Relaxed structures from a DFT study of these cases:
- the reaction BuPO3H2 → O2P(OH)Bu* + H* (by O-H scission; BuPO3H2 = butylphosphonic acid) on amorphous TiO2 with 4.1 OH per nm²
- the reaction OH* + BuPO3H2 → O2P(OH)Bu* + H2O (BuPO3H2 = butylphosphonic acid) on amorphous TiO2 with 4.1 OH per nm²
- butylphosphonic acid adsorbed on amorphous TiO2 with 4.1 OH per nm²

They can include metastable forms and reference structures, such as a clean host or a free molecule. Learned potentials proposed many of the starting structures, and made any amorphous part.

A slab (H6O75Ti36), relaxed in r2SCAN+rVV10 with the first 47 atoms held:
117
Lattice="13 0 0 -6.5 11.2583 0 0 0 35" pbc="T T F"
O 7.145 3.862 6
O -3.152 5.491 6.403
O 4.19 3.112 6.476
O 3.922 0.177 6.751
Ti 8.773 4.061 6.781
O -2.293 8.465 6.923
O 9.6 2.466 7.042
Ti 5.65 3.967 7.069
Ti -2.344 6.75 7.475
Ti 3.905 1.723 7.724
O 5.365 5.664 7.66
Ti -2.189 10.043 7.885
O -0.652 6.258 7.987
Ti 9.406 1.253 8.396
O 8.118 4.448 8.43
O 4.618 8.38 8.356
O 4.009 11.092 8.418
O 5.609 2.754 8.466
O 7.615 0.843 8.588
O 2.293 1.978 8.579
O -0.467 9.516 8.633
O -3.709 9.711 8.83
Ti 5.281 6.845 9.042
O 4.681 0.531 9.054
O -3.212 6.684 9.059
O 7.301 7.459 9.077
O 1.489 4.777 9.332
O 6.505 10.214 9.357
Ti 4.756 9.804 9.48
Ti 6.247 1.338 9.596
Ti 8.244 5.801 9.605
Ti 0.101 5.889 9.558
Ti -5.105 9.102 9.731
O 9.809 2.031 9.945
O 3.756 6.204 9.909
Ti 1.299 1.832 10.098
Ti 0.307 9.35 10.187
O 2.165 9.78 10.227
O -0.526 1.768 10.281
O 6.402 5.481 10.282
O 0.693 7.411 10.531
Ti 2.87 4.807 10.566
O -1.097 5.112 10.661
O 4.293 3.589 10.766
O 5.373 8.192 10.752
O -0.17 11.157 10.923
O 1.778 0.325 10.963
O 6.781 2.569 11.074
Ti 10.989 1.424 11.197
O 8.903 5.038 11.155
O 1.807 3.08 11.345
O -1.387 8.982 11.26
O 4.386 10.725 11.275
Ti 5.807 4.258 11.444
O -4.387 8.757 11.431
Ti -2.453 4.95 11.837
Ti 2.662 10.127 11.959
O 10.703 3.055 12.148
O 1.959 5.52 12.099
O 8.767 0.722 12.161
Ti 1.507 7.296 12.299
Ti -2.825 8.579 12.326
O 4.684 5.588 12.363
Ti 5.07 7.502 12.361
O 3.122 8.132 12.359
O 0.93 9.359 12.429
O -2.442 6.764 12.528
Ti -0.752 10.432 12.617
Ti 2.146 0.086 12.73
Ti 7.457 1.846 12.683
O -2.698 10.621 12.717
O 6.796 6.988 12.992
O 11.911 1.182 13.09
Ti 1.871 3.39 13.217
O 6.336 3.897 13.316
O 6.253 0.747 13.467
O 5.454 8.987 13.453
O 2.156 1.643 13.594
O -5.587 10.341 13.62
O -2.222 4.747 13.793
Ti -1.457 2.999 13.883
O 0.258 3.675 13.949
O 0.494 6.898 13.858
O -1.187 9.136 13.926
Ti 5.404 10.8 13.918
H 0.256 5.964 13.979
Ti 7.324 8.366 14.004
O 3.472 10.485 14.023
O 8.38 2.606 14.13
O -3.779 8.181 14.061
O 3.253 4.032 14.217
Ti 4.781 4.955 14.191
Ti -2.927 6.437 14.428
O 4.383 6.697 14.656
H 7.068 0.371 15.022
O 8.524 5.622 15.012
Ti 7.493 4.163 15.056
Ti -0.4 8.295 15.303
O 10.782 2.404 15.379
O 1.373 8.874 15.397
O -1.636 6.861 15.548
O 7.855 0.346 15.595
Ti 2.69 10.046 15.641
O 5.878 4.669 15.68
O 6.729 8.145 15.694
O 5.781 11.107 15.663
Ti 9.056 1.871 15.803
Ti 5.019 7.569 16.139
H 6.271 10.411 16.127
O 3.967 8.99 16.433
O 8.174 3.211 16.537
O 9.819 0.346 16.824
O -0.925 9.185 16.791
H 10.79 0.327 16.864
H -1.774 9.046 17.221
H 5.365 5.656 17.532
O 5.004 6.55 17.617

A slab (C4H17O78PTi36), relaxed in r2SCAN+rVV10 with the first 47 atoms held:
136
Lattice="13 0 0 -6.5 11.2583 0 0 0 35" pbc="T T F"
O 7.145 3.862 6
O -3.152 5.491 6.403
O 4.19 3.112 6.476
O 3.922 0.177 6.751
Ti 8.773 4.061 6.781
O -2.293 8.465 6.923
O 9.6 2.466 7.042
Ti 5.65 3.967 7.07
Ti -2.344 6.75 7.476
Ti 3.905 1.723 7.724
O 5.365 5.664 7.66
Ti -2.189 10.043 7.885
O -0.652 6.258 7.987
Ti 9.406 1.253 8.396
O 8.118 4.448 8.43
O 4.618 8.38 8.356
O 4.009 11.092 8.418
O 5.609 2.754 8.466
O 7.615 0.843 8.588
O 2.293 1.978 8.579
O -0.467 9.516 8.633
O -3.709 9.711 8.83
Ti 5.281 6.845 9.042
O 4.681 0.531 9.054
O -3.212 6.684 9.059
O 7.301 7.459 9.077
O 1.489 4.777 9.332
O 6.505 10.214 9.358
Ti 4.756 9.804 9.48
Ti 6.247 1.338 9.596
Ti 8.244 5.801 9.605
Ti 0.102 5.889 9.558
Ti -5.104 9.102 9.731
O 9.808 2.031 9.946
O 3.756 6.204 9.909
Ti 1.299 1.832 10.098
Ti 0.307 9.35 10.187
O 2.165 9.78 10.227
O -0.526 1.768 10.281
O 6.402 5.481 10.282
O 0.693 7.411 10.531
Ti 2.87 4.807 10.566
O -1.097 5.112 10.661
O 4.293 3.589 10.766
O 5.373 8.192 10.752
O -0.17 11.157 10.923
O 1.778 0.325 10.963
O 6.778 2.572 11.09
Ti 10.987 1.432 11.198
O 8.9 5.036 11.153
O 1.802 3.084 11.341
O -1.383 8.981 11.304
O 4.396 10.729 11.273
Ti 5.807 4.256 11.44
O -4.405 8.765 11.431
Ti -2.455 4.96 11.838
Ti 2.672 10.131 11.945
O 10.708 3.063 12.149
O 1.974 5.518 12.102
O 8.787 0.729 12.152
O 4.682 5.602 12.341
Ti 1.52 7.302 12.271
O 3.14 8.152 12.343
Ti -2.857 8.58 12.331
Ti 5.058 7.518 12.363
O 0.949 9.332 12.41
O -2.469 6.77 12.524
Ti 2.155 0.066 12.733
Ti 7.451 1.811 12.679
Ti -0.729 10.336 12.702
O -2.703 10.574 12.787
O 6.781 6.99 13.016
O 11.936 1.203 13.096
Ti 1.866 3.383 13.206
O 6.294 3.915 13.337
O 6.283 0.705 13.491
O 5.454 9 13.471
O 2.154 1.636 13.581
O -5.583 10.339 13.644
O -2.226 4.758 13.792
O 0.446 6.901 13.768
Ti -1.452 3.028 13.883
Ti 5.439 10.826 13.918
O 0.272 3.686 13.974
H 0.42 5.967 14.035
Ti 7.29 8.349 14.049
O -1.087 9.111 14.031
O 3.499 10.552 14.004
O 8.347 2.618 14.135
O -3.813 8.194 14.058
O 3.252 4.018 14.209
Ti 4.756 4.975 14.161
Ti -2.963 6.449 14.42
O 4.304 6.734 14.581
H 7.092 0.417 15.024
O 8.474 5.627 14.98
Ti 7.44 4.191 15.054
O 1.357 9.08 15.252
O 10.785 2.457 15.388
Ti -0.261 8.119 15.402
O -1.744 6.888 15.572
Ti 2.705 10.141 15.604
O 7.834 0.416 15.661
O 5.829 4.76 15.682
O 6.645 8.077 15.733
O 5.776 11.119 15.681
Ti 9.048 1.94 15.807
H 3.473 1.987 15.976
Ti 4.907 7.549 16.091
H 6.237 10.413 16.158
H 0.975 2.12 16.385
O 0.868 6.697 16.374
O 3.918 8.983 16.409
O 8.151 3.269 16.543
H 2.281 4.199 16.505
H 2.837 0.484 16.642
O 9.834 0.416 16.827
H 10.807 0.409 16.843
C 3.003 1.542 16.856
O -0.776 8.956 16.997
C 1.7 2.255 17.196
H -0.361 9.79 17.242
H -0.209 4.222 17.26
C 1.914 3.747 17.433
H 4.972 5.579 17.46
O 4.562 6.452 17.547
H 3.708 1.607 17.687
P 0.841 6.242 17.817
C 0.646 4.471 17.898
H 1.249 1.806 18.088
H 2.7 3.888 18.183
H 3.027 6.513 18.167
H -0.642 7.724 18.171
O 2.134 6.64 18.596
O -0.336 6.885 18.615
H 0.384 4.196 18.924

A slab (C4H17O78PTi36), relaxed in r2SCAN+rVV10 with the first 47 atoms held:
136
Lattice="13 0 0 -6.5 11.2583 0 0 0 35" pbc="T T F"
O 7.145 3.862 6
O -3.152 5.491 6.403
O 4.19 3.112 6.476
O 3.922 0.177 6.751
Ti 8.773 4.061 6.781
O -2.293 8.465 6.923
O 9.6 2.466 7.042
Ti 5.65 3.967 7.07
Ti -2.344 6.75 7.476
Ti 3.905 1.723 7.724
O 5.365 5.664 7.66
Ti -2.189 10.043 7.885
O -0.652 6.258 7.987
Ti 9.406 1.253 8.396
O 8.118 4.448 8.43
O 4.618 8.38 8.356
O 4.009 11.092 8.418
O 5.609 2.754 8.466
O 7.615 0.843 8.588
O 2.293 1.978 8.579
O -0.467 9.516 8.633
O -3.709 9.711 8.83
Ti 5.281 6.845 9.042
O 4.681 0.531 9.054
O -3.212 6.684 9.059
O 7.301 7.459 9.077
O 1.489 4.777 9.332
O 6.505 10.214 9.358
Ti 4.756 9.804 9.48
Ti 6.247 1.338 9.596
Ti 8.244 5.801 9.605
Ti 0.102 5.889 9.558
Ti -5.104 9.102 9.731
O 9.808 2.031 9.946
O 3.756 6.204 9.909
Ti 1.299 1.832 10.098
Ti 0.307 9.35 10.187
O 2.165 9.78 10.227
O -0.526 1.768 10.281
O 6.402 5.481 10.282
O 0.693 7.411 10.531
Ti 2.87 4.807 10.566
O -1.097 5.112 10.661
O 4.293 3.589 10.766
O 5.373 8.192 10.752
O -0.17 11.157 10.923
O 1.778 0.325 10.963
O 6.778 2.572 11.09
Ti 10.987 1.433 11.199
O 8.901 5.036 11.154
O 1.803 3.085 11.34
O -1.385 8.983 11.299
O 4.395 10.731 11.271
Ti 5.807 4.255 11.44
O -4.404 8.768 11.432
Ti -2.454 4.961 11.839
Ti 2.673 10.132 11.944
O 1.974 5.517 12.103
O 8.787 0.73 12.153
O 10.708 3.063 12.151
O 4.682 5.602 12.339
Ti 1.521 7.302 12.271
O 3.139 8.153 12.341
Ti -2.855 8.581 12.332
Ti 5.058 7.518 12.363
O 0.948 9.331 12.408
O -2.468 6.771 12.524
Ti 2.155 0.067 12.733
Ti 7.451 1.812 12.68
Ti -0.728 10.337 12.699
O -2.702 10.577 12.785
O 6.78 6.99 13.018
O 11.936 1.203 13.098
Ti 1.867 3.386 13.206
O 6.287 3.911 13.339
O 6.285 0.703 13.492
O 5.456 9.003 13.465
O 2.155 1.639 13.576
O -5.581 10.341 13.649
O -2.222 4.761 13.794
O 0.448 6.899 13.768
Ti -1.453 3.028 13.886
Ti 5.439 10.826 13.92
O 0.272 3.684 13.975
H 0.423 5.966 14.037
O -1.093 9.103 14.021
O 3.5 10.552 14.002
O 8.346 2.621 14.135
O -3.815 8.193 14.058
Ti 7.289 8.35 14.051
O 3.25 4.02 14.215
Ti 4.753 4.979 14.159
Ti -2.96 6.451 14.421
O 4.297 6.741 14.571
H 7.092 0.415 15.021
O 8.479 5.626 14.982
Ti 7.438 4.195 15.052
O 1.355 9.087 15.239
O 10.782 2.46 15.392
Ti -0.261 8.124 15.395
O -1.741 6.891 15.575
Ti 2.705 10.142 15.601
O 7.833 0.416 15.66
O 5.833 4.785 15.677
O 6.638 8.077 15.732
O 5.769 11.112 15.685
Ti 9.043 1.942 15.809
H 3.238 1.845 15.982
Ti 4.902 7.542 16.089
H 6.217 10.399 16.165
H 0.752 2.111 16.415
O 0.869 6.713 16.381
O 3.912 8.977 16.406
O 8.136 3.266 16.543
H 2.155 4.128 16.48
H 2.521 0.385 16.662
O 9.83 0.417 16.827
H 10.803 0.412 16.845
C 2.75 1.433 16.869
O -0.772 8.98 16.984
C 1.494 2.223 17.213
H -0.352 9.816 17.212
H -0.313 4.281 17.255
C 1.784 3.706 17.42
H 4.963 5.576 17.466
O 4.545 6.447 17.544
H 3.468 1.461 17.693
P 0.819 6.25 17.821
C 0.554 4.488 17.892
H 1.032 1.814 18.119
H 2.587 3.824 18.156
H 3.014 6.484 18.164
H -0.631 7.769 18.165
O 2.124 6.593 18.605
O -0.335 6.93 18.62
H 0.281 4.219 18.916

A slab (C4H17O78PTi36), relaxed in r2SCAN+rVV10 with the first 47 atoms held:
136
Lattice="13 0 0 -6.5 11.2583 0 0 0 35" pbc="T T F"
O 7.145 3.862 6
O -3.152 5.491 6.403
O 4.19 3.112 6.476
O 3.922 0.177 6.751
Ti 8.773 4.061 6.781
O -2.293 8.465 6.923
O 9.6 2.466 7.042
Ti 5.65 3.967 7.07
Ti -2.344 6.75 7.476
Ti 3.905 1.723 7.724
O 5.365 5.664 7.66
Ti -2.189 10.043 7.885
O -0.652 6.258 7.987
Ti 9.406 1.253 8.396
O 8.118 4.448 8.43
O 4.618 8.38 8.356
O 4.009 11.092 8.418
O 5.609 2.754 8.466
O 7.615 0.843 8.588
O 2.293 1.978 8.579
O -0.467 9.516 8.633
O -3.709 9.711 8.83
Ti 5.281 6.845 9.042
O 4.681 0.531 9.054
O -3.212 6.684 9.059
O 7.301 7.459 9.077
O 1.489 4.777 9.332
O 6.505 10.214 9.358
Ti 4.756 9.804 9.48
Ti 6.247 1.338 9.596
Ti 8.244 5.801 9.605
Ti 0.102 5.889 9.558
Ti -5.104 9.102 9.731
O 9.808 2.031 9.946
O 3.756 6.204 9.909
Ti 1.299 1.832 10.098
Ti 0.307 9.35 10.187
O 2.165 9.78 10.227
O -0.526 1.768 10.281
O 6.402 5.481 10.282
O 0.693 7.411 10.531
Ti 2.87 4.807 10.566
O -1.097 5.112 10.661
O 4.293 3.589 10.766
O 5.373 8.192 10.752
O -0.17 11.157 10.923
O 1.778 0.325 10.963
O 6.784 2.578 11.061
Ti 10.993 1.426 11.2
O 8.892 5.044 11.156
O 1.804 3.092 11.331
O -1.329 8.948 11.325
O 4.396 10.716 11.287
Ti 5.809 4.259 11.443
O -4.422 8.686 11.411
Ti -2.458 4.938 11.826
Ti 2.665 10.146 11.964
O 10.679 3.057 12.14
O 1.957 5.515 12.111
O 8.762 0.724 12.151
Ti 1.515 7.303 12.289
Ti -2.865 8.552 12.268
O 4.689 5.585 12.379
Ti 5.077 7.493 12.362
O 3.127 8.118 12.354
O -2.424 6.76 12.509
O 0.938 9.352 12.458
Ti -0.735 10.422 12.637
O -2.682 10.554 12.649
Ti 2.181 0.101 12.74
Ti 7.455 1.866 12.675
O 6.832 6.979 12.944
O 11.904 1.218 13.063
Ti 1.865 3.432 13.205
O 6.353 3.892 13.309
O 6.238 0.785 13.438
O 5.453 8.912 13.533
O -5.615 10.336 13.5
O 2.153 1.676 13.551
O -2.226 4.747 13.773
Ti -1.452 2.99 13.874
O 0.253 3.694 13.942
O 0.478 6.934 13.858
Ti 7.342 8.366 13.935
Ti 5.419 10.804 13.88
H 0.198 6.009 13.958
O -3.733 8.212 14.009
O 3.471 10.466 13.989
O 8.392 2.602 14.13
O 3.249 4.04 14.231
Ti 4.791 4.938 14.208
O -1.085 9.394 14.205
Ti -2.917 6.429 14.401
O 4.435 6.674 14.701
H 7.105 0.351 14.985
O 8.529 5.627 15.006
Ti 7.513 4.155 15.05
H -2.458 10.238 15.12
O 10.779 2.446 15.386
Ti -0.3 8.258 15.359
O -3.187 10.855 15.356
O -1.625 6.855 15.497
O 1.453 8.828 15.471
O 5.784 11.157 15.538
O 7.875 0.327 15.58
Ti 2.749 10.044 15.633
O 5.892 4.618 15.686
O 6.895 8.103 15.678
Ti 9.071 1.869 15.798
H 0.196 0.002 16.071
Ti 5.128 7.626 16.108
O 4.056 9.024 16.405
O 8.179 3.199 16.54
H -4.753 8.712 16.665
O 1.359 0.177 16.794
O 9.851 0.344 16.809
H 10.823 0.32 16.849
P -3.85 10.694 16.787
H 4.569 1.712 16.898
O -0.819 8.857 17.005
O -3.972 9.148 17.089
H -1.612 8.446 17.371
H 5.423 5.722 17.554
O 5.123 6.641 17.605
C 4.117 1.521 17.878
H 3.196 2.11 17.917
H -1.803 10.687 17.95
C 3.788 0.033 18.017
H 5.913 3.673 17.961
H 5.991 1.38 18.92
C 5.405 3.453 18.902
C 5.07 1.971 18.981
H 4.498 4.061 18.959
H -3.175 11.087 18.989
H 6.063 3.757 19.717
H 4.621 1.742 19.954

A slab (C4H17O78PTi36), relaxed in r2SCAN+rVV10 with the first 47 atoms held:
136
Lattice="13 0 0 -6.5 11.2583 0 0 0 35" pbc="T T F"
O 7.145 3.862 6
O -3.152 5.491 6.403
O 4.19 3.112 6.476
O 3.922 0.177 6.751
Ti 8.773 4.061 6.781
O -2.293 8.465 6.923
O 9.6 2.466 7.042
Ti 5.65 3.967 7.07
Ti -2.344 6.75 7.476
Ti 3.905 1.723 7.724
O 5.365 5.664 7.66
Ti -2.189 10.043 7.885
O -0.652 6.258 7.987
Ti 9.406 1.253 8.396
O 8.118 4.448 8.43
O 4.618 8.38 8.356
O 4.009 11.092 8.418
O 5.609 2.754 8.466
O 7.615 0.843 8.588
O 2.293 1.978 8.579
O -0.467 9.516 8.633
O -3.709 9.711 8.83
Ti 5.281 6.845 9.042
O 4.681 0.531 9.054
O -3.212 6.684 9.059
O 7.301 7.459 9.077
O 1.489 4.777 9.332
O 6.505 10.214 9.358
Ti 4.756 9.804 9.48
Ti 6.247 1.338 9.596
Ti 8.244 5.801 9.605
Ti 0.102 5.889 9.558
Ti -5.104 9.102 9.731
O 9.808 2.031 9.946
O 3.756 6.204 9.909
Ti 1.299 1.832 10.098
Ti 0.307 9.35 10.187
O 2.165 9.78 10.227
O -0.526 1.768 10.281
O 6.402 5.481 10.282
O 0.693 7.411 10.531
Ti 2.87 4.807 10.566
O -1.097 5.112 10.661
O 4.293 3.589 10.766
O 5.373 8.192 10.752
O -0.17 11.157 10.923
O 1.778 0.325 10.963
O 6.78 2.573 11.089
Ti 10.987 1.431 11.197
O 8.897 5.034 11.153
O 1.803 3.086 11.339
O -1.382 8.984 11.309
O 4.394 10.731 11.27
Ti 5.807 4.256 11.441
O -4.411 8.762 11.432
Ti -2.456 4.959 11.834
Ti 2.673 10.131 11.946
O 10.706 3.061 12.148
O 1.973 5.516 12.104
O 8.785 0.726 12.158
O 4.68 5.604 12.339
Ti 1.519 7.303 12.275
O 3.139 8.153 12.343
Ti -2.862 8.58 12.327
Ti 5.06 7.519 12.364
O 0.946 9.331 12.408
O -2.47 6.772 12.514
Ti 2.16 0.076 12.734
Ti 7.453 1.816 12.681
Ti -0.729 10.344 12.699
O -2.701 10.572 12.791
O 6.785 6.989 13.018
O 11.946 1.205 13.094
Ti 1.871 3.397 13.205
O 6.285 3.916 13.338
O 6.273 0.714 13.483
O 5.47 9.008 13.457
O 2.166 1.648 13.575
O -5.569 10.346 13.649
O -2.214 4.761 13.784
O 0.444 6.893 13.773
Ti -1.448 3.028 13.879
Ti 5.447 10.83 13.919
O 0.276 3.69 13.972
H 0.375 5.954 14.013
Ti 7.297 8.353 14.043
O 3.517 10.551 14.003
O 8.352 2.635 14.127
O -3.803 8.202 14.059
O -1.073 9.127 14.054
O 3.248 4.032 14.224
Ti 4.755 4.985 14.161
Ti -2.949 6.449 14.414
O 4.309 6.751 14.569
H 7.091 0.402 15.022
O 8.489 5.627 14.988
Ti 7.444 4.2 15.051
O 1.405 9.058 15.209
O 10.785 2.463 15.383
Ti -0.224 8.143 15.398
O 7.862 0.413 15.622
O -1.729 6.889 15.552
Ti 2.719 10.143 15.604
O 5.836 4.792 15.676
O 6.655 8.087 15.729
O 5.78 11.117 15.684
Ti 9.046 1.942 15.803
H 3.084 1.812 16.017
Ti 4.918 7.549 16.088
H 6.2 10.387 16.164
O 0.893 6.773 16.438
O 3.94 8.988 16.412
H 0.605 2.17 16.464
O 8.135 3.264 16.537
H 2.081 4.131 16.506
H 2.295 0.382 16.675
O 9.839 0.428 16.827
H 10.811 0.429 16.846
C 2.578 1.414 16.898
O -0.77 9.002 16.976
H -1.69 9.287 17.003
C 1.358 2.254 17.254
H -0.366 4.381 17.328
C 1.71 3.725 17.454
H 4.986 5.579 17.455
O 4.572 6.451 17.544
H 3.297 1.397 17.722
C 0.52 4.553 17.948
P 0.855 6.304 17.876
H 0.89 1.866 18.165
H 2.53 3.812 18.175
H 3.067 6.483 18.18
H -0.544 7.86 18.198
O 2.183 6.585 18.639
O -0.257 7.038 18.689
H 0.257 4.293 18.978

A slab (C4H17O78PTi36), relaxed in r2SCAN+rVV10 with the first 47 atoms held:
136
Lattice="13 0 0 -6.5 11.2583 0 0 0 35" pbc="T T F"
O 7.145 3.862 6
O -3.152 5.491 6.403
O 4.19 3.112 6.476
O 3.922 0.177 6.751
Ti 8.773 4.061 6.781
O -2.293 8.465 6.923
O 9.6 2.466 7.042
Ti 5.65 3.967 7.07
Ti -2.344 6.75 7.476
Ti 3.905 1.723 7.724
O 5.365 5.664 7.66
Ti -2.189 10.043 7.885
O -0.652 6.258 7.987
Ti 9.406 1.253 8.396
O 8.118 4.448 8.43
O 4.618 8.38 8.356
O 4.009 11.092 8.418
O 5.609 2.754 8.466
O 7.615 0.843 8.588
O 2.293 1.978 8.579
O -0.467 9.516 8.633
O -3.709 9.711 8.83
Ti 5.281 6.845 9.042
O 4.681 0.531 9.054
O -3.212 6.684 9.059
O 7.301 7.459 9.077
O 1.489 4.777 9.332
O 6.505 10.214 9.358
Ti 4.756 9.804 9.48
Ti 6.247 1.338 9.596
Ti 8.244 5.801 9.605
Ti 0.102 5.889 9.558
Ti -5.104 9.102 9.731
O 9.808 2.031 9.946
O 3.756 6.204 9.909
Ti 1.299 1.832 10.098
Ti 0.307 9.35 10.187
O 2.165 9.78 10.227
O -0.526 1.768 10.281
O 6.402 5.481 10.282
O 0.693 7.411 10.531
Ti 2.87 4.807 10.566
O -1.097 5.112 10.661
O 4.293 3.589 10.766
O 5.373 8.192 10.752
O -0.17 11.157 10.923
O 1.778 0.325 10.963
O 6.775 2.566 11.07
Ti 10.993 1.435 11.206
O 8.898 5.045 11.157
O -1.364 8.945 11.239
O 1.809 3.089 11.332
O 4.39 10.725 11.296
Ti 5.809 4.257 11.444
O -4.373 8.705 11.402
Ti -2.458 4.955 11.838
Ti 2.651 10.143 11.964
O 8.744 0.733 12.149
O 10.673 3.076 12.149
O 1.947 5.51 12.109
Ti 1.497 7.295 12.291
Ti 5.053 7.476 12.348
O 3.105 8.112 12.34
Ti -2.811 8.574 12.283
O 4.673 5.558 12.381
O 0.919 9.359 12.434
O -2.459 6.766 12.544
Ti -0.759 10.458 12.595
O -2.677 10.621 12.592
Ti 2.145 0.078 12.746
Ti 7.446 1.863 12.69
O 6.802 6.963 12.93
O 11.868 1.226 13.078
Ti 1.84 3.42 13.199
O 6.36 3.871 13.309
O -5.692 10.294 13.413
O 6.25 0.748 13.478
O 5.381 8.877 13.533
O 2.065 1.657 13.561
O -2.24 4.763 13.803
Ti -1.468 2.999 13.885
O 0.235 3.715 13.942
O 0.484 6.912 13.874
O -1.211 9.142 13.918
Ti 5.384 10.78 13.851
H 0.241 5.978 13.993
Ti 7.275 8.338 13.957
O 3.414 10.459 13.976
O 8.388 2.581 14.15
O -3.781 8.234 14.062
O 3.242 3.981 14.227
Ti 4.771 4.912 14.208
Ti -2.95 6.442 14.43
O 4.363 6.618 14.71
H 7.092 0.376 15.012
O 8.503 5.629 14.996
H -3.463 9.702 14.993
Ti 7.502 4.142 15.059
O -3.516 10.675 15.16
Ti -0.416 8.284 15.258
O 10.78 2.445 15.405
O 1.328 8.886 15.445
O 5.749 11.081 15.509
O 7.831 0.342 15.647
O -1.664 6.906 15.564
O 6.779 8.023 15.649
Ti 2.698 10.038 15.616
O 5.876 4.581 15.686
Ti 9.075 1.869 15.819
H 3.259 2.026 16.01
Ti 5.048 7.587 16.117
H -6.361 11.159 16.127
O 3.939 8.974 16.407
O 8.189 3.207 16.553
H 4.625 1.162 16.709
P -3.85 11.114 16.657
O 9.839 0.318 16.803
C 3.559 1.38 16.843
O -0.957 9.277 16.779
O 1.196 0.056 16.915
H 10.809 0.276 16.85
H -0.287 9.865 17.143
H -2.351 9.677 17.323
H 3.605 4.059 17.478
H 5.425 5.678 17.495
O 5.044 6.563 17.591
O -3.278 10.002 17.583
H 5.044 3.304 18.138
C 3.289 2.06 18.186
H 2.209 2.179 18.315
C 3.964 3.422 18.294
H 3.628 1.413 19.002
C 3.695 4.094 19.633
H 4.16 5.079 19.684
H 2.622 4.223 19.792
H 4.082 3.491 20.458

A slab (C4H17O78PTi36), relaxed in r2SCAN+rVV10 with the first 47 atoms held:
136
Lattice="13 0 0 -6.5 11.2583 0 0 0 35" pbc="T T F"
O 7.145 3.862 6
O -3.152 5.491 6.403
O 4.19 3.112 6.476
O 3.922 0.177 6.751
Ti 8.773 4.061 6.781
O -2.293 8.465 6.923
O 9.6 2.466 7.042
Ti 5.65 3.967 7.07
Ti -2.344 6.75 7.476
Ti 3.905 1.723 7.724
O 5.365 5.664 7.66
Ti -2.189 10.043 7.885
O -0.652 6.258 7.987
Ti 9.406 1.253 8.396
O 8.118 4.448 8.43
O 4.618 8.38 8.356
O 4.009 11.092 8.418
O 5.609 2.754 8.466
O 7.615 0.843 8.588
O 2.293 1.978 8.579
O -0.467 9.516 8.633
O -3.709 9.711 8.83
Ti 5.281 6.845 9.042
O 4.681 0.531 9.054
O -3.212 6.684 9.059
O 7.301 7.459 9.077
O 1.489 4.777 9.332
O 6.505 10.214 9.358
Ti 4.756 9.804 9.48
Ti 6.247 1.338 9.596
Ti 8.244 5.801 9.605
Ti 0.102 5.889 9.558
Ti -5.104 9.102 9.731
O 9.808 2.031 9.946
O 3.756 6.204 9.909
Ti 1.299 1.832 10.098
Ti 0.307 9.35 10.187
O 2.165 9.78 10.227
O -0.526 1.768 10.281
O 6.402 5.481 10.282
O 0.693 7.411 10.531
Ti 2.87 4.807 10.566
O -1.097 5.112 10.661
O 4.293 3.589 10.766
O 5.373 8.192 10.752
O -0.17 11.157 10.923
O 1.778 0.325 10.963
O 6.779 2.572 11.09
Ti 10.987 1.433 11.198
O 8.897 5.033 11.153
O 1.803 3.086 11.339
O -1.385 8.985 11.298
O 4.394 10.731 11.272
Ti 5.806 4.256 11.441
O -4.405 8.769 11.432
Ti -2.457 4.96 11.834
Ti 2.673 10.13 11.946
O 10.706 3.061 12.148
O 1.973 5.517 12.104
O 8.783 0.727 12.156
O 4.679 5.603 12.339
Ti 1.517 7.302 12.276
O 3.136 8.152 12.342
Ti -2.855 8.582 12.331
Ti 5.058 7.518 12.364
O 0.943 9.332 12.406
O -2.472 6.773 12.514
Ti 2.157 0.072 12.732
Ti 7.453 1.816 12.683
Ti -0.729 10.349 12.691
O -2.699 10.58 12.786
O 6.782 6.989 13.018
O 11.943 1.205 13.095
Ti 1.87 3.393 13.206
O 6.282 3.914 13.339
O 6.274 0.711 13.484
O 5.463 9.005 13.46
O 2.163 1.644 13.573
O -5.575 10.343 13.647
O -2.218 4.761 13.784
O 0.445 6.89 13.775
Ti -1.45 3.028 13.879
Ti 5.442 10.828 13.916
O 0.275 3.688 13.973
H 0.38 5.951 14.017
Ti 7.292 8.351 14.045
O -1.096 9.107 14.026
O 3.51 10.551 14.002
O 8.35 2.635 14.127
O -3.81 8.2 14.061
O 3.245 4.027 14.226
Ti 4.752 4.981 14.162
Ti -2.954 6.449 14.414
O 4.302 6.748 14.568
H 7.085 0.407 15.029
O 8.484 5.627 14.988
Ti 7.44 4.2 15.052
O 1.385 9.072 15.197
O 10.784 2.465 15.385
Ti -0.239 8.15 15.385
O 7.856 0.418 15.627
O -1.736 6.889 15.555
Ti 2.709 10.145 15.601
O 5.833 4.793 15.676
O 6.645 8.088 15.731
O 5.773 11.109 15.682
Ti 9.045 1.944 15.804
H 2.857 1.731 16.052
Ti 4.907 7.548 16.085
H 6.194 10.377 16.157
O 0.879 6.797 16.445
O 3.921 8.983 16.408
O 8.133 3.266 16.538
H 1.944 4.097 16.507
H 0.413 2.174 16.591
H 2.068 0.348 16.806
O 9.838 0.427 16.823
H 10.81 0.424 16.841
O -0.795 9.031 16.949
C 2.383 1.381 16.971
H -1.722 9.292 16.977
C 1.2 2.265 17.346
H -0.457 4.458 17.386
C 1.597 3.732 17.481
H 4.975 5.58 17.457
O 4.559 6.451 17.542
H 3.138 1.381 17.762
P 0.834 6.345 17.889
C 0.446 4.607 17.986
H 2.444 3.821 18.169
H 3.053 6.489 18.178
H -0.542 7.93 18.186
H 0.762 1.921 18.29
O 2.173 6.597 18.643
O -0.252 7.12 18.699
H 0.195 4.368 19.023
